Relaxed structures: amorphous La95Hf5 oxynitride with 43% N

A learned potential made each cell by melting and quenching, and DFT then relaxed it at 0 K.

A cell of the glass, with its volume free (Hf2La41N23O31), relaxed in r2SCAN+rVV10:
97
Lattice="12.2995 0 0 0 12.2995 0 0 0 12.2995" pbc="T T T"
La 4.113 6.752 0.009
O 9.042 6.921 0.125
Hf 8.976 10.967 0.303
O 1.734 10.998 0.538
N 8.1 0.501 0.729
O 11.701 1.926 0.657
N 4.845 10.954 0.657
O 12.067 7.637 0.836
N 8.975 3.706 0.851
O 0.107 4.693 0.874
N 10.947 10.607 0.859
O 2.394 1.643 1.034
Hf 7.519 2.401 1.364
O 3.029 7.806 1.708
N 8.113 9.761 1.685
N 5.586 5.883 1.847
La 7.505 7.306 1.774
La 0.339 0.187 1.912
La 4.414 3.626 1.981
La 6.448 11.468 2.181
La 10.954 3.442 2.268
La 1.121 6.296 2.298
La 10.533 8.729 2.302
La 3.147 10.075 2.367
N 6.478 2.592 3.128
O 1.418 11.134 3.622
N 11.935 4.934 3.746
O 8.711 6.436 3.707
O 0.115 7.823 3.728
N 3.151 4.785 3.838
La 4.416 6.795 3.82
N 12.159 1.73 3.975
O 5.099 11.619 4.02
N 3.517 8.934 4.467
O 9.963 8.89 4.615
La 7.406 4.66 4.697
La 1.256 3.693 4.824
La 10.752 6.482 4.933
La 6.548 1.118 5.066
La 1.314 9.168 5.215
La 9.819 11.015 5.347
O 8.826 0.923 5.479
La 1.239 0.278 5.588
La 10.519 2.477 5.701
N 6 6.281 5.681
La 4.937 10.219 5.773
O 7.528 10.213 5.795
O 12.074 10.799 6.11
La 7.898 7.933 6.164
O 6.223 3.059 6.302
La 4.224 4.226 6.374
N 9.163 4.312 6.484
N 2.674 2.274 6.613
O 2.961 11.139 6.816
O 0.074 4.568 6.901
O 5.833 12.191 6.983
O 11.986 1.414 7.159
O 10.017 7.285 7.166
O 1.3 8.294 7.493
O 9.745 10.786 7.718
La 4.039 0.805 8.058
La 11.41 9.056 8.073
La 7.647 3.169 8.24
La 10.572 5.331 8.229
La 7.533 10.998 8.158
N 7.045 8.622 8.342
La 1.146 2.996 8.396
N 3.477 4.999 8.464
La 5.433 6.867 8.847
La 2.537 9.957 8.831
La 11.157 0.125 8.901
La 1.793 6.47 9.005
O 5.711 1.997 9.185
O 6.463 4.809 9.453
N 0.403 10.646 9.528
N 8.721 1.295 9.552
O 4.404 11.383 9.857
N 3.454 7.977 9.991
O 2.807 1.986 10.086
O 12.008 1.983 10.067
O 9.377 4.525 10.125
O 0.388 4.861 10.051
N 11.062 7.84 10.107
La 4.483 3.631 10.311
La 8.581 8.231 10.303
La 6.83 0.717 10.811
N 7.968 10.5 10.82
La 5.585 9.64 11.094
La 10.014 2.431 11.225
N 6.315 7.301 11.274
La 7.488 5.041 11.6
La 11.112 6.041 11.654
La 0.187 9.538 11.669
La 3.233 0.101 11.836
La 1.214 3.098 11.883
N 6.173 2.817 12.186
O 3.285 4.55 12.271

A cell of the glass, with its volume free (Hf2La42N24O31), relaxed in r2SCAN+rVV10:
99
Lattice="12.2792 0 0 0 12.2792 0 0 0 12.2792" pbc="T T T"
O 11.147 9.351 0.103
N 11.775 3.135 0.243
La 6.906 2.262 0.442
N 8.148 7.522 0.563
La 6.625 9.345 0.576
O 5.349 4.058 0.731
La 9.557 11.076 0.739
La 2.892 0.008 0.991
O 8.321 4.118 1.22
La 4.076 6.363 1.288
N 4.556 8.842 1.39
O 5.136 0.858 1.489
N 1.805 6.857 1.588
La 0.149 5.085 1.749
La 0.661 9.159 1.782
La 10.139 2.648 2.03
N 9.074 0.603 2.175
O 2.419 1.918 2.162
La 9.074 7.998 2.632
N 7.828 9.922 2.677
La 4.349 2.993 3.001
La 6.869 0.073 3.055
La 7.417 4.912 3.121
O 1.969 10.956 3.116
N 11.029 9.43 3.225
O 12.025 3.16 3.431
La 3.906 9.613 3.434
O 6.604 2.674 3.619
N 4.379 5.366 3.555
O 12.27 6.006 4.039
O 9.27 3.919 4.11
La 1.216 1.596 4.187
La 10.003 11.404 4.187
O 5.379 11.037 4.301
N 7.656 7.004 4.547
La 2.318 6.524 4.613
La 11.142 7.815 4.986
O 3.53 2.143 5.136
N 11.866 0.145 5.234
O 4.475 8.2 5.224
La 7.053 9.278 5.176
N 7.881 0.17 5.292
La 11.256 4.227 5.437
La 1.143 10.651 5.506
La 7.996 2.565 5.693
La 5.498 6.056 5.664
N 0.933 8.295 5.898
O 9.371 9.734 5.903
La 4.811 0.248 6.149
O 0.781 2.781 6.343
N 2.965 5.712 6.748
N 3.107 11.092 6.663
O 9.989 2.824 6.814
O 10.802 6.311 6.833
O 6.925 4.406 6.904
La 2.944 3.349 7.151
Hf 7.961 11.79 7.178
La 11.538 1.151 7.362
La 3.989 9.098 7.411
N 6.336 10.576 7.444
La 8.558 6.321 7.6
O 6.077 7.408 7.692
La 0.913 6.833 7.932
La 10.675 9.576 7.893
O 3.933 1.264 8.109
N 7.289 1.168 8.169
O 0.366 11.328 8.239
O 9.762 11.722 8.161
N 9.008 8.302 8.85
La 2.48 12.061 8.943
La 6.799 3.302 9.066
O 4.379 3.919 9.163
La 4.38 6.224 9.281
La 6.935 9.017 9.322
N 2.701 7.834 9.355
O 0.432 5.204 9.584
O 11.464 2.075 9.721
O 11.9 8.345 9.653
O 4.194 10.57 9.691
O 8.491 5.367 9.755
La 5.833 12.245 9.81
La 9.301 0.717 10.135
La 10.748 4.289 10.564
La 0.147 10.461 10.735
O 5.606 2.028 10.826
O 8.354 2.684 10.846
N 5.744 7.502 10.927
La 10.031 7.736 11.116
N 2.119 1.1 11.167
La 3.608 3.168 11.243
La 1.163 6.687 11.214
N 7.665 11.314 11.157
La 3.621 9.021 11.294
Hf 0.096 1.568 11.424
O 3.184 5.473 11.427
La 7.219 5.765 11.743
N 11.099 12.277 11.684
N 11.307 6.056 12.113
N 1.807 10.213 12.22

A cell of the glass, with its volume free (Hf2La41N23O31), relaxed in r2SCAN+rVV10:
97
Lattice="12.2357 0 0 0 12.2357 0 0 0 12.2357" pbc="T T T"
N 1.603 2.309 0.009
O 7.708 11.157 0.058
O 6.304 5.639 0.228
La 2.683 9.505 0.432
N 8.363 2.301 0.645
Hf 2.006 4.159 0.704
La 9.559 9.754 0.705
La 6.238 3.223 0.773
La 12.129 6.835 0.751
La 10.562 3.281 1
La 4.232 6.421 1.01
O 3.91 11.144 1.434
O 3.805 4.04 1.499
La 8.352 6.439 1.621
O 1.425 8.325 2.047
La 5.914 9.601 1.951
N 0.734 4.706 2.16
O 5.708 1.718 2.433
N 10.316 8.139 2.436
O 9.959 5.079 2.534
La 8.068 0.726 2.615
N 4.463 7.939 2.712
N 10.045 11.26 2.827
La 12.074 9.931 2.884
O 7.356 8.027 3.04
O 6.916 4.736 3.058
O 10.02 2.233 3.165
O 6.998 10.898 3.44
La 3.345 12.03 3.689
La 11.539 6.458 3.789
La 1.945 3.797 4.019
N 1.042 11.62 4.054
La 2.758 8.099 4.244
La 8.771 9.606 4.157
La 11.282 0.815 4.407
La 5.417 2.96 4.389
La 8.832 4.066 4.368
La 5.946 6.553 4.424
O 4.059 4.899 4.6
O 3.374 1.871 4.736
O 7.546 1.974 4.8
O 0.248 8.643 5.019
N 3.503 10.338 5.281
O 1.282 5.723 5.396
N 10.271 5.797 5.535
N 0.53 2.52 5.59
N 7.185 5.192 6.111
N 4.277 7.514 6.058
O 7.799 8.873 6.249
La 1.299 10.523 6.175
N 9.834 12.081 6.433
La 11.799 4.283 6.726
La 5.175 9.549 6.734
La 3.365 5.582 6.804
La 8.126 1.392 6.905
La 8.724 6.714 7.014
La 2.326 1.852 7.081
O 4.709 2.777 7.302
O 9.888 2.871 7.33
La 0.133 7.485 7.316
La 11.222 0.924 8
La 8.884 10.295 8.009
N 1.199 12.15 7.964
La 6.229 4.432 8.073
N 1.595 6.07 8.409
O 10.646 8.707 8.442
O 0.694 2.879 8.607
O 10.87 5.749 8.569
N 1.691 9.251 8.578
N 4.617 10.891 8.788
O 7.414 11.99 8.845
La 5.347 1.124 9.019
O 4.793 6.12 8.995
O 7.484 2.632 9.077
O 7.953 5.75 9.188
Hf 2.64 11.157 9.203
O 7.37 8.917 9.343
La 9.485 3.886 9.619
O 10.325 11.6 9.603
O 3.153 1.011 9.713
La 2.97 7.441 9.746
La 0.489 4.817 10.016
La 12.058 10.07 9.969
La 9.863 7.263 10.321
La 0.569 1.302 10.566
La 6.462 6.995 10.567
La 6.156 10.357 10.559
N 10.618 2.173 10.74
La 8.523 0.853 10.974
N 1.923 11.178 11.168
O 5.635 1.331 11.296
N 10.705 5.428 11.565
N 4.639 8.436 11.603
N 11.312 8.675 11.631
N 2.013 5.877 11.716
O 8.222 7.975 12.056
La 3.539 0.824 12.164

A cell of the glass, with its volume free (Hf3La43N25O33), relaxed in r2SCAN+rVV10:
104
Lattice="12.365 0 0 0 12.365 0 0 0 12.365" pbc="T T T"
La 6.535 5.206 0.09
La 9.692 8.38 0.085
La 0.488 10.728 0.148
La 0.298 5.672 0.193
N 1.337 3.199 0.412
N 4.974 12.107 0.616
O 7.802 9.932 0.799
N 10.97 1.626 0.893
O 8.022 6.91 1.161
N 8.035 3.622 1.424
N 10.819 10.161 1.43
N 1.758 0.294 1.5
La 6.279 1.72 1.509
O 1.664 9.307 1.502
O 11.166 7.035 1.599
Hf 0.495 1.882 1.718
La 3.403 4.158 1.676
O 4.512 8.846 1.768
O 8.264 0.379 1.929
O 1.701 5.952 2.073
La 3.448 10.92 2.129
O 5.068 5.831 2.229
La 9.439 5.556 2.357
La 6.495 7.955 2.574
La 11.975 8.726 2.976
La 8.954 10.709 2.974
La 9.5 1.956 3.139
N 4.812 2.665 3.058
La 3.107 7.474 3.326
O 1.247 2.714 3.443
O 10.846 3.791 3.566
La 0.465 5.036 3.897
La 3.178 1.318 4.007
La 6.019 4.528 4.104
O 7.825 6.216 4.121
N 7.343 9.494 4.17
O 10.94 0.54 4.336
N 3.594 11.35 4.454
O 3.111 5.501 4.708
O 10.817 6.327 4.685
N 10.355 9.377 4.749
O 7.943 3.11 4.773
N 1.419 8.404 4.849
O 4.826 7.962 4.875
La 8.519 8.064 5.548
La 5.392 10.204 5.507
La 0.056 1.943 5.579
La 9.53 4.606 5.7
O 0.695 4.35 6.012
La 1.733 10.546 5.992
O 2.589 2.066 6.071
La 10.522 11.342 6.086
La 6.583 1.47 6.191
O 5.382 3.666 6.222
La 12.18 7.592 6.249
O 8.536 0.273 6.461
La 3.092 4.239 6.558
La 3.558 7.383 6.801
O 10.768 2.991 6.86
N 0.384 0.049 7.021
O 5.707 11.763 7.225
O 3.503 9.651 7.307
N 12.217 9.398 7.677
N 8.808 5.732 7.781
O 1.542 6.598 7.765
O 7.657 9.068 7.806
La 6.724 4.569 8.085
N 7.276 2.167 8.246
La 12.297 4.702 8.207
La 2.434 1.333 8.375
La 9.573 1.721 8.355
N 4.773 6.069 8.378
O 9.796 11.212 8.431
La 7.47 11.308 8.565
La 10.006 8.787 8.853
N 1.749 3.474 9.047
La 12.067 11.465 9.215
O 11.284 6.631 9.338
La 3.906 10.897 9.371
La 6.416 7.678 9.574
La 0.84 8.092 9.634
O 10.588 3.756 9.656
N 4.305 0.842 9.762
Hf 9.422 5.565 9.798
La 3.456 5.069 10.209
N 1.326 0.505 10.38
O 10.587 0.89 10.368
La 6.227 1.889 10.359
N 7.694 4.52 10.387
O 8.685 7.475 10.383
N 5.621 9.786 10.503
O 2.243 9.742 10.734
La 0.053 2.343 10.831
N 11.261 9.572 10.769
N 7.545 12.308 11.072
N 1.981 6.566 11.202
O 5.064 6.703 11.294
La 3.192 1.232 11.939
La 9.41 3.154 11.948
O 10.298 5.214 12.008
La 3.513 8.245 12.065
Hf 6.401 10.94 12.055
N 4.825 3.296 12.217
La 9.682 12.096 12.239

A cell of the glass, with its volume free (Hf2La42N24O31), relaxed in r2SCAN+rVV10:
99
Lattice="12.3857 0 0 0 12.3857 0 0 0 12.3857" pbc="T T T"
N 3.055 1.113 0.333
N 0.833 8.123 0.277
La 4.121 3.303 0.508
La 7.338 1.212 0.704
La 5.642 6.572 0.863
O 8.365 11.481 0.974
N 11.825 11.839 1.009
La 1.861 6.26 1.486
La 9.646 6.68 1.587
La 4.111 11.69 1.642
La 1.098 1.227 1.731
N 9.254 2.142 1.782
O 10.203 8.952 1.79
La 0.082 9.686 1.914
N 3.775 7.353 1.98
La 7.55 9.412 2.244
N 5.427 4.353 2.264
N 5.725 0.919 2.364
O 7.435 6.926 2.456
La 10.155 12.294 2.554
N 11.092 5.282 2.797
O 2.213 3.169 2.908
N 2.313 11.791 3.16
La 4.445 2.561 3.581
N 5.698 9.957 3.592
La 9.999 3.436 3.662
La 3.456 8.864 3.722
O 8.588 10.934 3.769
N 0.825 8.428 3.894
O 11.529 1.75 4.008
La 6.58 5.374 3.981
La 6.474 11.984 4.279
La 11.289 7.005 4.581
O 11.446 11.049 4.655
La 0.935 3.509 4.804
O 8.303 4.233 5.078
Hf 2.637 12.294 5.141
O 9.019 7.9 5.335
O 5.349 3.669 5.426
Hf 0.448 9.743 5.401
N 4.533 0.598 5.627
N 4.218 8.064 5.759
La 9.455 10.19 5.753
La 6.384 8.709 5.947
N 1.573 1.462 5.976
O 11.469 5.141 6.03
La 11.529 0.723 6.145
La 7.364 2.219 6.217
O 2.302 4.511 6.27
O 6.637 6.43 6.252
N 1.993 10.733 6.359
La 4.312 5.798 6.518
N 11.852 8.468 6.611
N 7.551 11.651 6.571
La 8.847 5.847 6.702
O 9.655 1.926 7.001
La 3.815 2.606 7.199
O 10.597 11.411 7.455
La 0.685 6.194 7.611
La 5.502 11.863 7.708
La 3.253 9.036 7.82
O 5.627 9.392 8.031
N 6.247 1.86 8.066
O 2.9 6.745 8.052
La 1.561 0.047 8.414
O 4.618 4.459 8.567
La 8.704 0.126 8.761
La 10.582 3.342 8.76
N 8.515 4.869 8.754
La 11.454 9.593 8.839
N 12.306 1.628 9.198
O 3.452 11.173 9.169
O 2.997 1.734 9.252
N 0.046 4.901 9.445
O 0.835 8.131 9.516
La 6.58 3.635 9.649
O 6.607 11.724 9.916
La 3.747 6.035 10.149
O 0.546 11.042 10.055
O 10.2 8.147 10.234
O 9.905 11.167 10.182
O 3.873 8.334 10.295
O 9.49 2.006 10.523
La 1.367 3.157 10.478
La 8.344 6.61 10.507
La 5.831 9.593 10.557
La 4.384 0.492 10.724
O 5.971 5.683 11.016
La 12.023 6.715 11.023
La 11.511 0.331 11.076
La 2.106 9.565 11.146
O 5.801 2.308 11.523
N 9.85 5.639 11.938
O 4.313 10.728 11.92
N 2.645 4.962 11.988
La 9.428 9.841 11.97
N 7.461 8.491 12.113
O 12.376 2.412 12.236
La 10.266 3.344 12.384

A cell of the glass, with its volume free (Hf2La41N23O31), relaxed in r2SCAN+rVV10:
97
Lattice="12.3163 0 0 0 12.3163 0 0 0 12.3163" pbc="T T T"
La 4.787 10.021 0.028
N 10.346 10.59 0.021
O 3.855 1.843 0.254
N 0.807 5.529 0.389
N 0.348 2.25 0.471
La 2.287 7.297 0.687
O 4.702 7.819 0.802
O 3.732 5.11 0.949
La 11.248 8.407 0.878
La 11.18 0.251 1.025
La 8.683 6.005 1.026
La 8.58 2.65 1.059
O 6.761 1.156 1.333
O 3.091 11.436 1.277
La 7.83 11.114 1.453
La 11.816 4.361 1.63
N 0.878 8.69 2.205
N 5.776 10.527 2.295
La 4.757 0.641 2.441
N 10.583 6.76 2.485
O 9.501 0.701 2.61
La 5.987 7.834 2.852
O 0.004 11.856 3.046
La 3.241 4.467 3.089
N 7.631 6.011 3.114
La 1.975 10.584 3.066
N 8.545 9.416 3.538
O 4.952 2.94 3.625
N 4.71 5.986 3.9
O 2.682 0.731 4.037
La 0.132 7.472 4.145
La 10.368 10.766 4.18
La 8.041 1.369 4.299
La 9.192 7.207 4.31
La 0.544 1.293 4.537
La 6.368 4.466 4.548
N 1.759 5.874 4.523
O 5.956 0.371 4.703
O 1.969 9.241 5.093
La 6.79 10.515 5.056
O 5.698 8.432 5.181
La 3.549 7.385 5.336
O 8.431 3.238 5.625
N 8.941 12.079 5.575
La 4.081 1.475 5.892
N 11.335 9.188 5.873
O 10.894 6.041 5.996
O 12.142 2.977 6.232
N 0.179 12.086 6.194
Hf 0.736 10.114 6.43
O 5.692 3.073 6.585
La 1.145 5.05 6.625
N 2.771 3.292 6.926
La 10.205 3.956 6.894
O 6.597 10.237 7.398
La 10.419 12.06 7.436
O 3.952 6.514 7.456
La 6.186 7.952 7.66
La 7.43 2.101 7.776
La 10.672 7.642 7.763
N 3.3 0.253 7.916
La 1.239 1.976 8.103
La 4.503 4.322 8.183
O 0.629 6.672 8.273
O 9.778 1.777 8.422
N 1.169 9.757 8.38
N 8.335 7.198 8.453
O 6.998 3.911 8.982
O 10.52 4.739 9.086
O 9.916 10.436 9.076
La 5.401 11.132 9.1
Hf 2.152 11.439 9.121
La 2.722 7.864 9.243
N 5.023 8.751 9.5
O 6.721 0.821 9.565
O 0.948 3.593 9.78
N 0.703 0.248 9.964
La 8.498 5.29 10.021
La 8.335 8.731 10.395
La 11.818 9.882 10.392
O 4.468 3.776 10.456
La 12.196 6.05 10.481
La 8.696 12.034 10.54
La 11.169 2.686 10.696
O 3.049 6.181 10.746
N 10.547 7.752 10.671
O 3.386 11.223 10.672
O 1.106 8.283 11.228
La 5.838 2.235 11.376
N 6.971 10.697 11.523
O 7.462 6.984 11.631
La 2.409 3.898 11.669
La 5.251 5.945 11.704
N 9.508 1.354 11.879
La 2.05 0.549 12.128
O 7.045 4.108 12.179
N 10.169 4.346 12.311
